Relaxed crystal structures

LiBaBi2Br (P4/nmm), relaxed in r2SCAN+rVV10:
{"group": "P4/nmm", "origin": 1, "cell": {"a": 4.601, "c": 14.452}, "sites": [["Li", "2c", 0, 0.5, 0.9996], ["Bi", "4f", 0, 0, 0.1523], ["Ba", "2c", 0, 0.5, 0.3498], ["Br", "2c", 0, 0.5, 0.5826]]}

LiSrBi2Br (P4/nmm), relaxed in r2SCAN+rVV10:
{"group": "P4/nmm", "origin": 1, "cell": {"a": 4.551, "c": 13.907}, "sites": [["Li", "2c", 0, 0.5, 0.999], ["Bi", "4f", 0, 0, 0.1585], ["Sr", "2c", 0, 0.5, 0.3529], ["Br", "2c", 0, 0.5, 0.5794]]}

LiSrBi2I (P4/nmm), relaxed in r2SCAN+rVV10:
{"group": "P4/nmm", "origin": 1, "cell": {"a": 4.609, "c": 14.438}, "sites": [["Li", "2c", 0, 0.5, 0.999], ["Bi", "4f", 0, 0, 0.1516], ["Sr", "2c", 0, 0.5, 0.3383], ["I", "2c", 0, 0.5, 0.5839]]}

LiCaBi2I (P4/nmm), relaxed in r2SCAN+rVV10:
{"group": "P4/nmm", "origin": 1, "cell": {"a": 4.556, "c": 13.97}, "sites": [["Li", "2c", 0, 0.5, 0.998], ["Bi", "4f", 0, 0, 0.158], ["Ca", "2c", 0, 0.5, 0.3419], ["I", "2c", 0, 0.5, 0.5825]]}

LiSrBi2Br (P4/nmm), relaxed in PBEsol:
{"group": "P4/nmm", "origin": 1, "cell": {"a": 4.536, "c": 13.779}, "sites": [["Li", "2c", 0, 0.5, 0.9991], ["Bi", "4f", 0, 0, 0.1584], ["Sr", "2c", 0, 0.5, 0.3538], ["Br", "2c", 0, 0.5, 0.5804]]}

LiSrBi2Br (I4/mmm), relaxed in r2SCAN+rVV10:
{"group": "I4/mmm", "cell": {"a": 4.551, "c": 27.812}, "sites": [["Li", "2a", 0, 0, 0], ["Li", "2b", 0, 0, 0.5], ["Bi", "8g", 0, 0.5, 0.0792], ["Sr", "4e", 0, 0, 0.1764], ["Br", "4e", 0, 0, 0.2897]]}

LiSrBi2Br (I4/mmm), relaxed in r2SCAN:
{"group": "I4/mmm", "cell": {"a": 4.581, "c": 28.009}, "sites": [["Li", "2a", 0, 0, 0], ["Li", "2b", 0, 0, 0.5], ["Bi", "8g", 0, 0.5, 0.0791], ["Sr", "4e", 0, 0, 0.1761], ["Br", "4e", 0, 0, 0.2894]]}

LiSrBi2Br (Pmmn), relaxed in r2SCAN+rVV10:
{"group": "Pmmn", "origin": 2, "cell": {"a": 4.489, "b": 4.634, "c": 13.859}, "sites": [["Li", "2a", 0.25, 0.25, 0.0008], ["Sr", "2a", 0.25, 0.25, 0.6475], ["Bi", "2b", 0.25, 0.75, 0.1573], ["Bi", "2b", 0.25, 0.75, 0.8416], ["Br", "2a", 0.25, 0.25, 0.4205]]}

LiSrBi2Br (Cmcm), relaxed in r2SCAN+rVV10:
{"group": "Cmcm", "cell": {"a": 4.441, "b": 28.465, "c": 4.72}, "sites": [["Li", "4c", 0, 0.4789, 0.25], ["Bi", "4c", 0, 0.5822, 0.25], ["Bi", "4c", 0, 0.9137, 0.25], ["Sr", "4c", 0, 0.1783, 0.25], ["Br", "4c", 0, 0.2887, 0.25]]}

LiSrBi2Br (P4/nmm), relaxed in r2SCAN+rVV10:
{"group": "P4/nmm", "origin": 1, "cell": {"a": 4.712, "c": 16.575}, "sites": [["Li", "2b", 0, 0, 0.5], ["Bi", "4f", 0, 0, 0.0953], ["Sr", "2c", 0, 0.5, 0.241], ["Br", "2c", 0, 0.5, 0.5651]]}
